Relaxed point defects in Zn3Mg5O8 (I4/mmm)

Each is one defect in a periodic cell, named by the atoms that it adds and removes. Nearby atoms may have rearranged, and its site needn't be the most stable one. Unless it was free, the lattice is the bulk crystal's, which may come from another functional.

O in place of one Zn atom (Mg30O49Zn17, charge +1, atomic moments summing to 0.9 μB), loosely relaxed in r2SCAN:
96
Lattice="5.9844 0 -8.4563 8.9767 2.9922 4.2282 2.9922 -8.9767 -4.2282" pbc="T T T"
Mg 7.506 -7.453 -10.567
Mg 10.453 -7.477 -10.59
O 8.976 -5.993 -10.401
Zn 5.983 -5.984 -8.455
Zn 11.962 -5.987 -8.458
Zn 14.938 -5.999 -8.46
O 13.508 -4.465 -8.464
Mg 8.964 -3.011 -8.453
O 7.482 -1.544 -8.453
O 7.475 -7.517 -8.441
O 10.462 -7.508 -8.449
Zn 8.964 -5.988 -8.41
O 7.487 -4.484 -8.442
O 10.48 -4.461 -8.439
O 8.973 -5.991 -6.363
O 14.98 -5.966 -6.374
Mg 13.488 -4.484 -6.353
O 8.969 -2.998 -6.355
O 14.971 -2.983 -6.373
Mg 13.479 -1.478 -6.353
Mg 4.473 -7.466 -6.318
Mg 7.462 -7.498 -6.334
O 5.971 -5.992 -6.309
O 11.972 -5.975 -6.33
Mg 7.455 -4.49 -6.335
Mg 10.47 -4.488 -6.344
O 5.961 -3.009 -6.313
O 11.968 -2.985 -6.323
Mg 7.471 -1.502 -6.343
Mg 10.468 -1.492 -6.34
O 5.98 0 -6.323
O 8.98 -0.009 -6.324
O 11.971 0.008 -6.32
Mg 10.472 1.495 -6.342
Zn 11.977 -2.987 -4.275
Zn 3.02 -8.943 -4.232
O 4.621 -7.599 -4.218
O 7.502 -7.458 -4.223
Mg 5.955 -6.022 -4.225
Zn 8.971 -5.979 -4.222
Mg 11.977 -5.964 -4.232
O 4.439 -4.568 -4.226
O 7.435 -4.511 -4.225
O 10.461 -4.515 -4.249
O 13.455 -4.492 -4.246
Zn 5.998 -2.982 -4.226
Zn 8.978 -2.989 -4.227
O 4.5 -1.516 -4.233
O 7.461 -1.491 -4.228
O 10.478 -1.468 -4.238
O 13.466 -1.458 -4.246
Mg 5.976 -0.009 -4.23
Zn 8.974 -0.001 -4.228
Mg 11.972 0.009 -4.227
Zn 14.96 0.005 -4.229
O 10.486 1.489 -4.231
O 13.448 1.518 -4.226
O 11.963 -2.983 -2.285
O 5.978 -5.995 -2.134
O 8.989 -5.96 -2.099
O 11.968 -5.966 -2.135
Mg 4.458 -4.526 -2.111
Mg 7.475 -4.489 -2.116
Mg 10.501 -4.452 -2.125
O 2.991 -3.011 -2.093
O 5.967 -3.013 -2.128
O 8.977 -2.987 -2.092
Mg 4.479 -1.513 -2.128
Mg 7.477 -1.495 -2.118
Mg 10.484 -1.502 -2.097
Mg 13.434 -1.522 -2.117
O 2.996 -0.019 -2.111
O 5.979 -0.007 -2.137
O 8.967 0.01 -2.133
O 11.963 -0.001 -2.134
Mg 7.481 1.494 -2.119
Mg 10.476 1.503 -2.115
Mg 13.461 1.495 -2.115
O 10.521 -4.402 -0.006
Zn 5.986 -2.996 -0.007
Mg 8.998 -2.951 -0.001
O 11.956 -3.001 -0.001
O 4.455 -1.508 0.005
O 7.453 -1.516 -0.008
O 10.334 -1.377 -0.012
Zn 3.023 -0.044 -0.005
Zn 5.982 0.001 -0.001
Zn 8.942 0.045 0.005
Zn 11.939 -0.037 0.003
O 7.509 1.51 -0.008
O 10.467 1.545 -0.006
Zn 11.967 2.988 0
Mg 10.484 -1.507 2.087
O 8.967 0.021 2.111
Mg 7.485 1.516 2.125
Mg 10.472 1.495 2.113

O in place of one Zn atom (Mg30O49Zn17, charge -3, atomic moments summing to 0.9 μB), loosely relaxed in r2SCAN:
96
Lattice="5.9844 0 -8.4563 8.9767 2.9922 4.2282 2.9922 -8.9767 -4.2282" pbc="T T T"
Mg 10.333 -7.382 -10.888
O 8.96 -5.926 -10.425
Zn 8.959 -5.991 -8.462
Zn 11.896 -5.975 -8.5
Zn 14.834 -6.04 -8.451
Mg 8.957 -3.01 -8.47
O 7.501 -1.53 -8.461
O 7.482 -7.489 -8.448
O 10.474 -7.487 -8.431
O 7.471 -4.442 -8.448
O 10.431 -4.432 -8.444
O 13.301 -4.439 -8.444
Mg 16.502 -4.423 -6.505
O 8.987 -5.958 -6.379
Mg 7.492 -4.455 -6.356
Mg 10.473 -4.474 -6.354
Mg 13.471 -4.484 -6.359
O 5.99 -2.961 -6.359
O 8.976 -2.973 -6.375
Mg 7.46 -7.462 -6.328
Mg 10.471 -7.46 -6.347
O 11.959 -5.975 -6.314
O 14.923 -6.01 -6.302
O 6.019 -5.92 -6.341
O 11.95 -2.962 -6.315
O 14.912 -2.937 -6.335
Mg 7.49 -1.471 -6.321
Mg 10.469 -1.489 -6.317
Mg 13.453 -1.467 -6.318
O 5.976 -0.025 -6.287
O 9.001 -0.024 -6.32
O 11.963 0.008 -6.308
Mg 4.403 -7.404 -6.115
O 5.109 -7.491 -4.258
O 3.051 -7.326 -4.257
O 10.481 -4.502 -4.271
Mg 5.979 0.044 -4.253
Zn 8.948 0.025 -4.254
O 7.678 -7.424 -4.247
Zn 14.959 -5.964 -4.231
Mg 6.063 -5.86 -4.236
Zn 9.041 -5.935 -4.201
Mg 11.987 -5.945 -4.211
O 13.458 -4.494 -4.248
O 4.602 -4.397 -4.234
O 7.517 -4.449 -4.23
Zn 9.021 -2.991 -4.186
Zn 11.976 -3.001 -4.228
Zn 14.951 -3.017 -4.217
Zn 5.988 -2.947 -4.232
O 4.505 -1.465 -4.231
O 7.458 -1.475 -4.225
O 10.453 -1.452 -4.232
O 13.446 -1.451 -4.234
Mg 11.952 -0.014 -4.217
Zn 14.948 -0.044 -4.222
O 10.48 1.481 -4.231
O 13.43 1.454 -4.22
Zn 14.934 2.773 -4.217
O 11.964 -2.928 -2.272
Mg 7.441 -7.468 -2.16
O 11.967 -6.016 -2.176
Mg 4.453 -4.506 -2.169
Mg 4.49 -1.498 -2.162
O 3.026 -0.029 -2.159
O 5.987 0.011 -2.157
O 8.961 -5.992 -2.124
O 6 -5.93 -2.14
Mg 7.506 -4.459 -2.079
O 2.987 -2.981 -2.093
O 5.986 -2.95 -2.113
O 8.951 -2.941 -2.082
Mg 7.476 -1.462 -2.129
Mg 10.495 -1.515 -2.066
Mg 13.432 -1.517 -2.072
O 8.965 0.021 -2.134
O 11.957 0.012 -2.138
Mg 10.457 1.498 -2.09
Mg 13.438 1.507 -2.078
Mg 10.596 -4.4 -1.815
Zn 5.942 -2.981 -0.013
Mg 8.915 -2.893 0.019
O 4.471 -1.518 -0.003
O 7.436 -1.472 0.01
O 10.353 -1.41 0.006
Zn 3.099 -0.091 -0.019
Zn 11.968 -0.128 -0.002
Zn 6.018 0.034 -0.009
Zn 8.99 0.041 0.007
O 7.549 1.511 -0.015
O 10.468 1.521 -0.006
O 9.928 -4.506 0.053
Mg 10.49 -1.522 2.073
O 8.962 0.028 2.137
Mg 7.464 1.524 2.101
Mg 10.484 1.512 2.077

Mg in place of one O atom (Mg31O47Zn18, charge +2), relaxed in r2SCAN:
96
Lattice="5.9844 0 -8.4563 8.9767 2.9922 4.2282 2.9922 -8.9767 -4.2282" pbc="T T T"
O 8.976 -5.947 -10.514
Mg 10.486 -7.213 -10.222
O 7.507 -7.497 -8.471
Zn 14.776 -5.975 -8.451
O 10.458 -4.476 -8.455
O 7.479 -4.447 -8.454
O 13.461 -4.437 -8.455
Mg 8.968 -2.992 -8.464
O 7.482 -1.515 -8.451
Zn 8.929 -5.918 -8.405
Zn 11.97 -5.922 -8.373
O 10.462 -7.498 -8.341
Mg 7.418 0.307 -7.867
O 8.88 0.089 -6.529
Mg 7.504 -7.415 -6.395
O 14.978 -5.985 -6.387
Mg 16.459 -4.456 -6.353
O 8.979 -2.978 -6.369
O 14.966 -2.982 -6.359
Mg 10.486 -1.52 -6.352
O 11.922 -0.004 -6.381
O 6.063 0.055 -6.401
Mg 10.484 -7.463 -6.312
O 5.978 -5.977 -6.319
O 8.978 -5.956 -6.345
O 11.988 -5.972 -6.31
Mg 7.474 -4.476 -6.344
Mg 10.478 -4.47 -6.342
Mg 13.477 -4.465 -6.324
O 5.969 -2.989 -6.339
O 11.975 -2.99 -6.332
Mg 7.472 -1.613 -6.258
Mg 13.477 -1.509 -6.337
Mg 11.98 -5.977 -4.251
Zn 14.975 -5.985 -4.263
O 4.515 -1.456 -4.255
O 10.45 -1.454 -4.265
O 10.427 1.465 -4.256
O 7.501 -7.335 -4.238
Zn 3.183 -6.175 -4.231
Mg 6.025 -5.891 -4.233
Zn 9.007 -5.937 -4.237
O 4.508 -4.497 -4.229
O 7.481 -4.462 -4.233
O 10.494 -4.489 -4.246
O 13.474 -4.513 -4.242
Zn 5.975 -2.988 -4.231
Zn 8.984 -2.972 -4.232
Zn 11.972 -2.977 -4.25
Zn 14.96 -2.966 -4.25
O 13.436 -1.478 -4.24
O 7.469 -1.44 -4.232
Mg 5.983 0.011 -4.217
Zn 8.972 -0.004 -4.168
Mg 11.925 -0.029 -4.242
Zn 14.956 -0.002 -4.24
O 13.359 1.388 -4.249
O 11.943 -5.977 -2.172
Mg 13.465 -4.454 -2.215
Mg 10.428 -4.404 -2.19
O 11.965 -2.992 -2.152
Mg 4.522 -1.54 -2.187
Mg 7.462 -7.444 -2.13
O 8.982 -5.972 -2.092
O 5.989 -5.933 -2.124
Mg 4.482 -4.435 -2.119
Mg 7.484 -4.446 -2.12
O 2.998 -2.966 -2.092
O 5.996 -2.976 -2.139
O 8.971 -2.962 -2.109
Mg 1.497 -1.49 -2.103
Mg 7.497 -1.491 -2.117
Mg 10.491 -1.493 -2.087
Mg 13.448 -1.49 -2.125
O 2.996 0.029 -2.084
O 5.963 0.006 -2.106
O 8.981 0.005 -2.083
O 11.957 0.003 -2.145
Mg 10.475 1.487 -2.096
Mg 13.444 1.478 -2.121
Zn 11.34 -6.004 -0.306
Zn 3.57 -0.015 -0.188
O 10.358 -4.401 -0.015
Zn 6.014 -3.007 -0.002
Mg 8.986 -2.944 0
O 4.539 -1.615 -0.007
O 7.522 -1.512 0.001
O 10.496 -1.525 0.005
Zn 6.164 -0.014 -0.027
Zn 9.052 -0.009 0.004
Zn 11.958 -0.035 -0.004
O 7.508 1.532 -0.014
O 10.48 1.536 0.012
Mg 7.425 1.434 2.024
Mg 10.481 -1.489 2.092
O 8.962 0.015 2.101

Mg in place of one O atom (Mg31O47Zn18, charge +4), loosely relaxed in r2SCAN:
96
Lattice="5.9844 0 -8.4563 8.9767 2.9922 4.2282 2.9922 -8.9767 -4.2282" pbc="T T T"
Mg 7.495 -7.431 -10.59
O 9.038 -5.978 -10.588
Mg 10.481 -7.346 -10.314
Zn 6.017 -8.969 -8.501
O 7.497 -7.51 -8.478
Zn 6.018 -5.959 -8.5
O 7.513 -4.508 -8.456
O 10.469 -4.478 -8.469
O 13.455 -4.382 -8.471
Zn 6.021 -3.037 -8.46
Mg 9.019 -3.035 -8.467
O 7.559 -1.693 -8.452
O 10.441 -7.501 -8.389
Zn 8.949 -5.958 -8.423
Zn 14.434 -6.032 -8.389
Zn 11.848 -5.944 -8.405
O 8.693 0.179 -6.762
O 14.97 -5.988 -6.458
O 6.002 0.055 -6.482
Mg 7.527 -7.433 -6.36
O 9.027 -2.986 -6.352
O 14.984 -2.976 -6.371
Mg 10.543 -1.586 -6.364
O 11.893 -0.033 -6.367
Mg 10.472 -7.468 -6.316
O 6.005 -6 -6.262
O 9.008 -5.962 -6.335
O 12.001 -5.985 -6.345
Mg 4.52 -4.477 -6.345
Mg 7.526 -4.477 -6.347
Mg 10.498 -4.482 -6.335
Mg 13.478 -4.445 -6.333
O 6.005 -3.009 -6.294
O 11.996 -3.011 -6.332
Mg 7.516 -1.597 -6.312
Mg 13.489 -1.529 -6.341
Mg 12.007 -5.971 -4.296
O 13.489 -4.527 -4.265
Zn 11.996 -2.967 -4.258
O 4.508 -1.452 -4.26
O 10.453 -1.475 -4.263
O 7.484 -1.411 -4.268
O 10.366 1.36 -4.295
O 7.538 -7.356 -4.216
Zn 9.056 -5.939 -4.226
Mg 6.166 -5.826 -4.217
O 4.554 -4.586 -4.226
O 7.574 -4.452 -4.198
O 10.568 -4.515 -4.188
Zn 6.011 -2.962 -4.231
Zn 9.003 -2.961 -4.233
Zn 3.004 -2.941 -4.227
O 13.462 -1.516 -4.231
Mg 11.924 -0.072 -4.233
Mg 5.974 0.008 -4.224
O 13.413 1.25 -4.232
Zn 8.939 -0.028 -4.112
Mg 13.535 -4.405 -2.308
Mg 7.438 -7.488 -2.154
Mg 10.506 -4.296 -2.18
O 6.017 -2.974 -2.171
Mg 4.534 -1.526 -2.156
O 6.015 -5.964 -2.144
Mg 1.512 -4.462 -2.114
Mg 4.521 -4.457 -2.127
Mg 7.522 -4.412 -2.104
O 3.033 -2.988 -2.122
O 12.036 -2.961 -2.114
O 9.003 -2.931 -2.096
Mg 1.537 -1.523 -2.076
Mg 7.492 -1.477 -2.107
Mg 10.482 -1.446 -2.103
O 5.979 0.012 -2.115
O 8.974 0.024 -2.065
O 11.96 0.005 -2.12
Mg 10.463 1.469 -2.061
Mg 13.467 1.464 -2.138
O 2.991 0.058 -2.013
O 9.1 -5.972 -1.94
O 12.161 -5.83 -1.714
Zn 10.695 -5.965 -0.35
Zn 3.439 -0.033 -0.109
O 10.539 -4.187 0.011
Zn 6.007 -2.982 -0.013
Mg 8.972 -2.91 0.005
Zn 11.943 -2.792 -0.001
O 4.554 -1.589 -0.013
O 7.51 -1.49 0.004
O 10.473 -1.43 0.005
Zn 6.107 -0.014 -0.032
Zn 9.013 0.017 0.018
O 7.536 1.566 0.045
O 10.478 1.588 0.049
Mg 0.989 0.049 0.251
O 8.976 0.013 2.096
Mg 7.413 1.312 2.051

Mg in place of one O atom (Mg31O47Zn18, charge -2), loosely relaxed in r2SCAN:
96
Lattice="5.9844 0 -8.4563 8.9767 2.9922 4.2282 2.9922 -8.9767 -4.2282" pbc="T T T"
O 8.99 -6.018 -10.559
Mg 10.471 -7.576 -10.519
Mg 7.421 -7.404 -10.475
Mg 13.535 -7.396 -10.473
O 7.529 -1.766 -8.642
Zn 8.975 -5.987 -8.458
Zn 11.925 -5.97 -8.456
Zn 6.019 -5.889 -8.504
O 7.536 -4.51 -8.496
O 10.453 -4.465 -8.471
O 13.391 -4.425 -8.456
Mg 8.999 -3.017 -8.492
O 7.458 -7.464 -8.403
O 10.435 -7.475 -8.407
Zn 14.851 -5.933 -8.428
Zn 17.442 -5.885 -8.025
O 6.035 -5.912 -6.385
O 8.994 -5.948 -6.359
Mg 10.461 -4.468 -6.363
Mg 7.497 -4.445 -6.366
Mg 13.446 -4.45 -6.383
O 5.987 -2.965 -6.355
O 8.98 -2.975 -6.375
O 14.926 -2.937 -6.359
Mg 7.453 -1.449 -6.431
Mg 7.461 -7.449 -6.319
Mg 10.456 -7.441 -6.33
O 11.955 -5.96 -6.332
O 14.934 -5.967 -6.315
Mg 4.491 -4.464 -6.319
O 11.95 -2.958 -6.348
Mg 10.47 -1.501 -6.292
Mg 13.458 -1.451 -6.339
O 11.968 0.031 -6.303
Mg 4.444 -1.536 -6.227
O 9.031 -0.03 -6.089
O 5.865 -0.04 -6.039
O 13.448 -4.45 -4.373
Zn 3.407 -6.545 -4.284
Mg 11.997 -5.968 -4.277
Zn 3.016 -3.12 -4.251
Zn 11.935 -2.945 -4.289
O 7.728 -7.316 -4.204
Mg 6.018 -5.983 -4.249
Zn 9.063 -5.884 -4.218
O 7.492 -4.471 -4.229
O 10.493 -4.487 -4.249
O 4.603 -4.411 -4.24
Zn 6.003 -2.96 -4.22
Zn 8.961 -2.952 -4.219
O 4.454 -1.491 -4.156
O 7.438 -1.488 -4.18
O 10.49 -1.471 -4.205
O 13.465 -1.438 -4.241
Mg 11.946 -0.002 -4.206
Zn 14.942 0.055 -4.249
O 13.333 1.44 -4.181
O 10.487 1.53 -4.184
Mg 5.944 -0.002 -4.125
Zn 8.957 -0.01 -4.139
Mg 13.487 -4.246 -2.444
O 12.09 -5.98 -2.291
O 11.939 -2.933 -2.275
Mg 4.497 -4.525 -2.167
O 2.891 0.013 -2.223
O 6.017 -5.982 -2.121
O 9.027 -5.936 -2.071
Mg 7.489 -4.449 -2.117
O 3.025 -3.051 -2.139
O 5.983 -2.974 -2.092
O 8.958 -2.96 -2.09
Mg 4.441 -1.486 -2.088
Mg 7.457 -1.492 -2.106
Mg 10.485 -1.515 -2.08
O 5.957 0.02 -2.104
O 8.949 0.017 -2.125
O 11.954 -0.002 -2.131
Mg 10.469 1.506 -2.118
Mg 10.525 -4.461 -2.041
Mg 1.425 0.113 -0.683
O 10.462 1.495 -0.089
Zn 5.959 -2.969 -0.018
Mg 8.94 -2.901 0.002
O 4.509 -1.5 0.022
O 7.47 -1.483 -0.004
O 10.407 -1.456 -0.016
Zn 8.986 0.008 -0.034
Zn 6.083 0.055 0.022
O 7.559 1.529 -0.01
Zn 11.96 2.986 -0.018
O 10.151 -4.387 0.071
Zn 3.393 0.218 0.345
Mg 10.495 1.309 1.913
Mg 10.507 -1.537 2.054
O 8.948 -0.01 2.06
Mg 7.541 1.557 2.148

Mg in place of one O atom (Mg31O47Zn18, charge +3, atomic moments summing to 0.5 μB), loosely relaxed in r2SCAN:
96
Lattice="5.9844 0 -8.4563 8.9767 2.9922 4.2282 2.9922 -8.9767 -4.2282" pbc="T T T"
O 9.002 -5.967 -10.562
Mg 10.49 -7.298 -10.3
Zn 17.127 -6.005 -8.622
O 7.501 -7.512 -8.475
O 7.487 -4.488 -8.456
O 10.467 -4.491 -8.464
O 13.462 -4.437 -8.463
Mg 8.983 -3.02 -8.468
O 7.494 -1.631 -8.458
O 10.447 -7.506 -8.385
Zn 14.676 -6.01 -8.449
Zn 8.946 -5.936 -8.426
Zn 11.928 -5.937 -8.392
O 6.04 0.067 -6.554
O 8.838 0.113 -6.649
Mg 7.512 -7.411 -6.377
O 14.984 -5.985 -6.428
Mg 16.455 -4.433 -6.352
O 8.995 -2.985 -6.361
O 14.967 -2.981 -6.358
Mg 10.505 -1.553 -6.359
O 11.91 -0.009 -6.39
Mg 10.481 -7.455 -6.316
O 5.984 -5.981 -6.305
O 8.993 -5.958 -6.348
O 11.992 -5.979 -6.318
Mg 7.493 -4.474 -6.347
Mg 10.487 -4.479 -6.338
Mg 13.472 -4.463 -6.329
O 5.968 -2.993 -6.314
O 11.982 -3.003 -6.328
Mg 7.481 -1.604 -6.317
Mg 13.475 -1.517 -6.337
Zn 14.979 -5.977 -4.262
Zn 11.972 -2.98 -4.252
Zn 14.965 -2.962 -4.253
O 10.44 -1.461 -4.268
O 4.511 -1.443 -4.255
O 7.464 -1.411 -4.27
O 10.391 1.434 -4.271
O 7.529 -7.308 -4.229
Mg 11.992 -5.972 -4.233
Zn 3.004 -5.921 -4.232
Mg 6.078 -5.851 -4.233
Zn 9.034 -5.929 -4.229
O 4.51 -4.528 -4.232
O 10.522 -4.499 -4.211
O 13.486 -4.521 -4.245
O 7.518 -4.445 -4.226
Zn 5.995 -2.977 -4.23
Zn 8.988 -2.968 -4.236
O 13.432 -1.498 -4.235
Mg 11.909 -0.051 -4.243
Mg 5.976 0.015 -4.198
Zn 14.959 -0.025 -4.234
O 13.348 1.318 -4.242
Zn 8.955 -0.014 -4.146
Mg 13.484 -4.422 -2.256
Mg 10.455 -4.389 -2.158
O 6.005 -2.977 -2.157
Mg 4.522 -1.544 -2.162
Mg 7.466 -7.443 -2.138
O 5.987 -5.955 -2.142
Mg 1.499 -4.471 -2.119
Mg 4.498 -4.448 -2.119
Mg 7.494 -4.441 -2.121
O 3.009 -2.979 -2.115
O 8.977 -2.953 -2.111
O 11.989 -2.982 -2.127
Mg 1.503 -1.51 -2.077
Mg 7.492 -1.488 -2.117
Mg 10.471 -1.477 -2.101
Mg 13.461 -1.486 -2.126
O 5.963 0.01 -2.092
O 8.969 0.015 -2.073
O 11.941 -0.003 -2.13
Mg 13.429 1.449 -2.122
Mg 10.461 1.487 -2.086
O 9.013 -5.968 -2.031
O 12 -5.934 -1.983
O 2.973 0.053 -1.98
Zn 3.645 -0.011 -0.111
O 10.447 -4.293 -0.01
Zn 6.019 -3.013 -0.006
Mg 8.968 -2.937 0.002
O 4.552 -1.641 -0.01
O 7.521 -1.51 0
O 10.482 -1.481 0.005
Zn 6.198 -0.004 -0.02
Zn 9.038 0.013 0.017
Zn 11.968 0.014 -0.003
O 7.529 1.552 0.02
O 10.489 1.565 0.036
Mg 1.39 0.2 0.369
O 8.96 0.007 2.098
Mg 7.439 1.422 2.064

Zn in place of one O atom (Mg30O47Zn19, charge +2), loosely relaxed in r2SCAN:
96
Lattice="5.9844 0 -8.4563 8.9767 2.9922 4.2282 2.9922 -8.9767 -4.2282" pbc="T T T"
Mg 7.501 -7.479 -10.586
Mg 13.456 -7.482 -10.571
O 9.006 -5.992 -10.576
Mg 10.515 -7.433 -10.274
O 7.495 -7.49 -8.462
Zn 14.89 -5.997 -8.466
O 7.503 -4.463 -8.463
O 10.46 -4.49 -8.461
O 13.493 -4.472 -8.459
Mg 8.984 -3.009 -8.464
O 7.469 -1.455 -8.463
O 10.44 -7.498 -8.358
Zn 8.963 -5.968 -8.411
Zn 11.979 -5.954 -8.403
O 14.979 -6 -6.375
Mg 13.472 -4.489 -6.365
O 5.977 -2.984 -6.353
O 8.977 -2.976 -6.383
O 11.97 -2.995 -6.361
O 14.982 -2.99 -6.388
Mg 13.459 -1.504 -6.357
O 8.955 0.027 -6.356
Mg 7.488 -7.465 -6.337
O 5.983 -5.984 -6.321
O 8.97 -5.965 -6.324
O 11.969 -5.99 -6.324
Mg 7.497 -4.459 -6.349
Mg 10.48 -4.483 -6.343
Mg 7.482 -1.478 -6.349
Mg 10.478 -1.516 -6.338
O 6.006 0.024 -6.348
O 11.943 -0.017 -6.344
Mg 11.966 -5.992 -4.26
O 13.466 -4.509 -4.328
Zn 11.953 -2.984 -4.274
Zn 14.996 -2.976 -4.294
Zn 4.303 -7.68 -4.228
O 7.45 -7.45 -4.225
Zn 9.009 -5.962 -4.228
Mg 6.124 -5.844 -4.229
O 4.522 -4.508 -4.226
O 7.514 -4.452 -4.224
O 10.511 -4.495 -4.223
Zn 6.008 -2.961 -4.226
Zn 8.988 -2.975 -4.232
O 4.508 -1.48 -4.229
O 7.467 -1.458 -4.231
O 10.48 -1.49 -4.232
O 13.445 -1.517 -4.236
Zn 14.949 -0.068 -4.232
Mg 5.971 -0.005 -4.19
Zn 8.984 -0.018 -4.189
Mg 11.932 -0.036 -4.233
O 13.354 1.382 -4.235
O 10.451 1.471 -4.232
Zn 14.677 2.721 -4.234
Mg 13.509 -4.442 -2.411
O 5.984 -5.984 -2.141
O 8.983 -5.993 -2.109
O 11.986 -5.96 -2.111
Mg 4.503 -4.479 -2.109
Mg 7.512 -4.463 -2.099
Mg 10.49 -4.482 -2.114
O 2.988 -2.984 -2.097
O 5.998 -2.996 -2.12
O 9 -2.984 -2.081
O 12 -3.006 -2.109
Mg 4.504 -1.517 -2.131
Mg 7.486 -1.494 -2.105
Mg 10.461 -1.485 -2.125
Mg 13.467 -1.499 -2.119
O 2.983 0.033 -2.114
O 5.964 -0.006 -2.111
O 8.973 -0.003 -2.098
O 11.958 -0.019 -2.121
Mg 7.472 1.493 -2.09
Mg 10.462 1.487 -2.114
Mg 13.431 1.455 -2.087
O 10.515 -4.494 -0.006
Zn 5.994 -3.001 -0.004
Mg 8.965 -2.984 -0.004
Zn 11.874 -2.807 -0.003
O 4.492 -1.552 -0.011
O 7.497 -1.511 0.001
O 10.435 -1.485 0.008
Zn 3.186 -0.109 -0.008
Zn 6.03 -0.011 -0.009
Zn 8.976 0.008 0.004
Zn 11.963 0.043 0.006
O 7.495 1.519 0.004
O 10.462 1.525 0.004
Zn 11.991 2.98 -0.048
Mg 10.463 -1.473 2.122
O 8.967 0.014 2.127
Mg 7.438 1.454 2.073
Mg 10.47 1.52 2.115

Zn in place of one O atom (Mg30O47Zn19, charge +4), relaxed in r2SCAN:
96
Lattice="5.9844 0 -8.4563 8.9767 2.9922 4.2282 2.9922 -8.9767 -4.2282" pbc="T T T"
O 9.025 -6.027 -10.667
Mg 10.512 -7.466 -10.387
O 7.517 -7.486 -8.48
Zn 14.897 -6.007 -8.465
O 7.536 -4.495 -8.469
O 10.461 -4.503 -8.477
O 13.474 -4.474 -8.474
Mg 9.031 -3.023 -8.464
O 7.652 -1.495 -8.465
O 10.439 -7.487 -8.42
Zn 8.997 -5.984 -8.421
Zn 11.976 -5.972 -8.422
Zn 5.966 -0.737 -8.158
O 14.969 -6.01 -6.35
Mg 7.535 -4.471 -6.352
Mg 10.49 -4.489 -6.357
Mg 13.465 -4.491 -6.388
Mg 16.445 -4.491 -6.372
O 6.001 -2.953 -6.411
O 9.011 -2.989 -6.372
O 11.973 -2.994 -6.379
O 14.975 -2.97 -6.379
Mg 10.496 -1.506 -6.357
Mg 13.439 -1.503 -6.365
O 6.029 0.031 -6.37
O 8.948 0.028 -6.38
Mg 7.527 -7.472 -6.336
Mg 10.475 -7.473 -6.33
O 6.014 -5.98 -6.299
O 8.986 -5.976 -6.315
O 11.965 -5.983 -6.324
Mg 4.53 -4.487 -6.324
Mg 7.581 -1.528 -6.272
Mg 16.421 -1.452 -6.32
O 11.943 -0.015 -6.323
Mg 10.455 1.491 -6.347
Mg 11.974 -5.971 -4.276
Zn 14.997 -5.979 -4.29
O 13.462 -4.494 -4.333
Zn 11.955 -3.002 -4.328
Zn 15.019 -3.011 -4.319
O 7.385 -7.463 -4.234
Zn 8.996 -5.994 -4.249
Mg 6.151 -5.847 -4.231
O 4.638 -4.473 -4.234
O 10.542 -4.483 -4.217
O 7.535 -4.446 -4.234
Zn 8.986 -2.963 -4.241
Zn 6.031 -2.937 -4.215
O 13.402 -1.562 -4.187
O 4.522 -1.464 -4.227
O 10.493 -1.513 -4.193
O 7.473 -1.447 -4.23
Zn 14.924 -0.237 -4.233
Mg 5.99 0.009 -4.191
Zn 8.98 0.011 -4.188
Mg 11.913 -0.047 -4.219
O 13.316 1.4 -4.222
O 10.455 1.465 -4.232
Zn 2.992 -5.455 -4.084
Mg 13.681 -4.448 -2.442
O 5.958 -6.006 -2.193
Mg 10.269 -4.474 -2.243
O 8.952 -5.994 -2.143
Mg 4.553 -4.458 -2.083
Mg 7.468 -4.462 -2.099
O 3.007 -3.004 -2.121
O 6.005 -2.979 -2.112
O 8.98 -2.957 -2.085
Mg 1.528 -1.491 -2.104
Mg 4.524 -1.493 -2.111
Mg 7.479 -1.471 -2.098
Mg 10.407 -1.441 -2.094
O 11.952 -0.053 -2.08
O 2.996 0.037 -2.102
O 5.983 0.016 -2.115
O 8.964 0.025 -2.1
Mg 10.438 1.508 -2.117
O 12.043 -5.924 -2.027
Mg 13.371 1.428 -2.045
O 12.097 -3.126 -1.872
Zn 12.068 -4.641 -0.594
O 10.321 -4.481 0.006
Zn 6 -2.982 -0.007
Mg 8.936 -2.953 0.003
O 4.505 -1.53 -0.015
O 7.501 -1.481 0.01
O 10.38 -1.428 0.018
Zn 3.13 -0.069 -0.006
Zn 6.008 -0.009 0.003
Zn 8.934 0.049 0.014
Zn 11.937 0.154 0.029
O 7.503 1.545 0.045
O 10.44 1.561 0.035
Mg 7.42 1.459 2.125
O 8.965 0.036 2.198
